Relaxed structures: P63/mmc WSe2(0001) on Fdd2 Ag2O3(010)

8 cells of WSe2(0001) on 4 of Ag2O3(010), with [1-100] along [101]; the film is strained by +5.0% and −4.2% in the plane and +0.3% along its normal. The learned potential PET-MAD placed the film on the substrate, for up to three pairs of terminations. DFT then relaxed up to 6 Å on each side of the interface, with the rest of the substrate held and the rest of the film rigid, and the same atoms of each slab alone.

The interface (56 Ag, 84 O, 64 Se and 32 W atoms), relaxed in r2SCAN+rVV10:
236
Lattice="1.8104 5.2388 0 -12.6731 5.2388 0 0 0 60.48" pbc="T T F"
O -4.629 2.629 6.843
O -1.008 2.629 6.843
O -10.06 7.867 6.843
O -6.439 7.867 6.843
Ag -6.013 3.938 7.314
Ag -2.392 3.938 7.314
Ag 1.229 3.938 7.314
Ag -7.824 9.177 7.314
O -11.071 5.263 7.588
O -7.45 5.263 7.588
O -3.829 5.263 7.588
O -0.208 5.263 7.588
Ag -0.824 1.435 8.405
Ag -9.877 6.674 8.405
Ag -6.256 6.674 8.405
Ag -2.635 6.674 8.405
O -6.669 2.783 8.99
O -3.048 2.783 8.99
O 0.573 2.783 8.99
O -8.479 8.021 8.99
O -0.421 0.175 9.999
O -9.473 5.414 9.999
O -5.853 5.414 9.999
O -2.232 5.414 9.999
Ag -7.242 3.993 10.485
Ag -3.621 3.993 10.485
Ag 0 3.993 10.485
Ag -9.052 9.232 10.485
O -4.884 2.618 11.11
O -1.263 2.618 11.11
O -10.315 7.856 11.11
O -6.694 7.856 11.11
Ag -0.022 1.219 11.695
Ag -9.074 6.458 11.695
Ag -5.453 6.458 11.695
Ag -1.832 6.458 11.695
O -11.276 5.058 12.152
O -7.655 5.058 12.152
O -4.035 5.058 12.152
O -0.414 5.058 12.152
O -3.129 2.439 13.252
O 0.492 2.439 13.252
O -8.561 7.678 13.252
O -4.94 7.678 13.252
Ag -8.143 3.855 13.713
Ag -4.522 3.855 13.713
Ag -0.901 3.855 13.713
Ag -9.953 9.094 13.713
O -9.395 5.239 14.315
O -5.774 5.239 14.315
O -2.153 5.239 14.315
O 1.468 5.239 14.315
Ag -2.712 1.383 14.916
Ag -11.764 6.622 14.916
Ag -8.143 6.622 14.916
Ag -4.522 6.622 14.916
O -4.94 2.8 15.377
O -1.319 2.8 15.377
O -10.371 8.039 15.377
O -6.75 8.039 15.377
O -11.276 5.419 16.477
O -7.655 5.419 16.477
O -4.035 5.419 16.477
O -0.414 5.419 16.477
Ag -9.048 4.003 16.938
Ag -5.427 4.003 16.938
Ag -1.806 4.003 16.938
Ag -10.858 9.242 16.938
O -3.058 2.619 17.54
O 0.562 2.619 17.54
O -8.49 7.858 17.54
O -4.869 7.858 17.54
Ag -1.806 1.236 18.141
Ag -10.858 6.475 18.141
Ag -7.238 6.475 18.141
Ag -3.617 6.475 18.141
O -9.466 5.058 18.602
O -5.845 5.058 18.602
O -2.224 5.058 18.602
O 1.397 5.058 18.602
O -4.94 2.439 19.702
O -1.319 2.439 19.702
O -10.371 7.678 19.702
O -6.75 7.678 19.702
Ag -6.332 3.855 20.163
Ag -2.712 3.855 20.163
Ag 0.909 3.855 20.163
Ag -8.143 9.094 20.163
O -11.205 5.239 20.764
O -7.585 5.239 20.764
O -3.964 5.239 20.764
O -0.343 5.239 20.764
Ag -0.901 1.383 21.366
Ag -9.953 6.622 21.366
Ag -6.332 6.622 21.366
Ag -2.712 6.622 21.366
O -6.75 2.8 21.827
O -3.129 2.8 21.827
O 0.492 2.8 21.827
O -8.561 8.039 21.827
O -0.414 0.18 22.927
O -9.466 5.419 22.927
O -5.845 5.419 22.927
O -2.224 5.419 22.927
Ag -7.242 4.004 23.39
Ag -3.668 4.027 23.378
Ag 0.056 4.017 23.404
Ag -9.033 9.225 23.403
O -6.676 7.846 23.944
O -4.874 2.607 23.974
O -10.29 7.842 23.989
O -1.193 2.632 24.161
Ag -9.031 6.455 24.58
Ag -5.431 6.465 24.562
Ag -1.768 6.505 24.556
Ag 0.074 1.165 24.669
O -11.253 4.994 25.11
O -7.683 5.017 25.085
O -4.131 5 25.113
O -0.397 5.097 25.1
Ag -1.685 3.706 25.862
O -8.493 7.64 26.087
O -4.9 7.633 26.06
O -3.12 2.353 26.228
O 0.469 2.254 26.269
Ag -8.075 3.733 26.655
Ag -4.611 3.697 26.697
Ag -9.864 8.984 26.69
O -2.238 4.91 27.331
O -9.278 5.105 27.439
O -5.865 5.065 27.49
O 1.634 5.127 27.527
Ag -4.418 6.39 27.767
Ag -11.475 6.505 27.845
Ag -7.885 6.452 27.759
Ag -0.547 6.024 27.851
O -4.873 2.461 28.22
O -6.485 7.783 28.217
O -10.057 7.823 28.253
O -1.132 2.244 29.046
Se -4.369 3.533 30.523
Se 1.252 4.129 30.489
Se -7.537 4.799 30.47
Se -1.896 5.473 30.526
Se -10.72 6.087 30.508
Se -8.246 8.066 30.511
Se -5.03 6.746 30.562
Se -1.208 2.183 30.731
W 0.116 0.587 32.199
W -3.207 2.014 32.216
W -6.262 3.332 32.171
W -0.586 4.049 32.225
W -9.422 4.597 32.151
W -3.766 5.26 32.235
W -6.972 6.572 32.163
W -10.152 7.891 32.169
Se -1.208 2.173 33.79
Se -7.555 4.803 33.828
Se -10.676 6.087 33.834
Se -5.082 6.788 33.832
Se -8.235 8.073 33.816
Se -4.421 3.513 33.894
Se 1.298 4.116 33.895
Se -1.899 5.477 33.909
Se 0.682 2.178 37.178
Se -2.486 3.488 37.178
Se -5.654 4.798 37.178
Se 0.003 5.453 37.178
Se -8.823 6.107 37.178
Se -3.165 6.762 37.178
Se -6.333 8.072 37.178
Se -9.502 9.382 37.178
W 0.088 0.402 38.84
W -3.08 1.712 38.84
W -6.249 3.021 38.84
W -0.591 3.676 38.84
W -9.417 4.331 38.84
W -3.759 4.986 38.84
W -6.927 6.295 38.84
W -10.096 7.605 38.84
Se 0.682 2.178 40.503
Se -2.486 3.488 40.503
Se -5.654 4.797 40.503
Se 0.003 5.452 40.503
Se -8.822 6.107 40.503
Se -3.165 6.762 40.503
Se -6.333 8.072 40.503
Se -9.501 9.381 40.503
Se 0.095 0.395 43.741
Se -3.073 1.705 43.741
Se -6.241 3.015 43.741
Se -0.584 3.67 43.741
Se -9.41 4.324 43.741
Se -3.752 4.979 43.741
Se -6.92 6.289 43.741
Se -10.089 7.599 43.741
W 0.689 2.172 45.402
W -2.479 3.482 45.402
W -5.648 4.792 45.402
W 0.01 5.447 45.402
W -8.816 6.101 45.402
W -3.158 6.756 45.402
W -6.326 8.066 45.402
W -9.495 9.376 45.402
Se 0.095 0.397 47.063
Se -3.073 1.707 47.063
Se -6.242 3.017 47.063
Se -0.584 3.671 47.063
Se -9.41 4.326 47.063
Se -3.752 4.981 47.063
Se -6.921 6.291 47.063
Se -10.089 7.6 47.063
Se 0.64 2.211 50.41
Se -2.529 3.52 50.41
Se -5.697 4.83 50.41
Se -0.039 5.485 50.41
Se -8.865 6.14 50.41
Se -3.208 6.795 50.41
Se -6.376 8.104 50.41
Se -9.544 9.414 50.41
W 0.046 0.433 52.067
W -3.123 1.742 52.067
W -6.291 3.052 52.067
W -0.633 3.707 52.067
W -9.459 4.362 52.067
W -3.802 5.017 52.067
W -6.97 6.326 52.067
W -10.138 7.636 52.067
Se 0.644 2.207 53.727
Se -2.524 3.517 53.727
Se -5.692 4.827 53.727
Se -0.035 5.482 53.727
Se -8.861 6.136 53.727
Se -3.203 6.791 53.727
Se -6.371 8.101 53.727
Se -9.54 9.411 53.727

The strained slab of P63/mmc WSe2(0001) alone (64 Se and 32 W atoms), relaxed in r2SCAN+rVV10:
96
Lattice="1.8104 5.2388 0 -12.6731 5.2388 0 0 0 38.4" pbc="T T F"
Se -1.244 2.085 7.621
Se -4.413 3.394 7.621
Se 1.246 4.049 7.621
Se -7.581 4.704 7.621
Se -1.923 5.359 7.621
Se -10.748 6.014 7.621
Se -5.092 6.669 7.621
Se -8.26 7.978 7.621
W 0.031 0.587 9.279
W -3.137 1.897 9.279
W -6.306 3.207 9.279
W -0.648 3.862 9.279
W -9.474 4.516 9.279
W -3.816 5.171 9.279
W -6.985 6.481 9.279
W -10.153 7.79 9.279
Se -1.244 2.085 10.936
Se -4.412 3.395 10.936
Se 1.246 4.05 10.936
Se -7.581 4.704 10.937
Se -1.923 5.36 10.936
Se -10.749 6.013 10.936
Se -5.091 6.669 10.936
Se -8.259 7.978 10.937
Se 0.669 2.216 14.193
Se -2.499 3.526 14.193
Se -5.668 4.835 14.193
Se -0.01 5.49 14.193
Se -8.836 6.145 14.193
Se -3.178 6.8 14.193
Se -6.347 8.11 14.193
Se -9.515 9.419 14.193
W 0.075 0.44 15.855
W -3.094 1.749 15.855
W -6.262 3.059 15.855
W -0.604 3.714 15.855
W -9.43 4.369 15.855
W -3.773 5.024 15.855
W -6.941 6.333 15.855
W -10.109 7.643 15.855
Se 0.669 2.216 17.518
Se -2.499 3.526 17.518
Se -5.668 4.835 17.518
Se -0.01 5.49 17.518
Se -8.836 6.145 17.518
Se -3.178 6.8 17.518
Se -6.346 8.11 17.518
Se -9.515 9.419 17.518
Se 0.082 0.433 20.755
Se -3.087 1.743 20.755
Se -6.255 3.052 20.755
Se -0.597 3.707 20.755
Se -9.423 4.362 20.755
Se -3.765 5.017 20.755
Se -6.934 6.327 20.755
Se -10.102 7.636 20.755
W 0.676 2.21 22.416
W -2.493 3.52 22.416
W -5.661 4.83 22.416
W -0.003 5.484 22.416
W -8.829 6.139 22.416
W -3.172 6.794 22.416
W -6.34 8.104 22.416
W -9.508 9.414 22.416
Se 0.082 0.435 24.078
Se -3.087 1.745 24.078
Se -6.255 3.054 24.078
Se -0.597 3.709 24.078
Se -9.423 4.364 24.078
Se -3.766 5.019 24.078
Se -6.934 6.329 24.078
Se -10.102 7.638 24.078
Se 0.626 2.249 27.425
Se -2.542 3.558 27.425
Se -5.71 4.868 27.425
Se -0.053 5.523 27.425
Se -8.879 6.178 27.425
Se -3.221 6.833 27.425
Se -6.389 8.142 27.425
Se -9.558 9.452 27.425
W 0.032 0.471 29.081
W -3.136 1.78 29.081
W -6.304 3.09 29.081
W -0.647 3.745 29.081
W -9.473 4.4 29.081
W -3.815 5.054 29.081
W -6.983 6.364 29.081
W -10.152 7.674 29.081
Se 0.631 2.245 30.741
Se -2.538 3.555 30.741
Se -5.706 4.864 30.741
Se -0.048 5.519 30.741
Se -8.874 6.174 30.741
Se -3.216 6.829 30.741
Se -6.385 8.139 30.741
Se -9.553 9.448 30.741
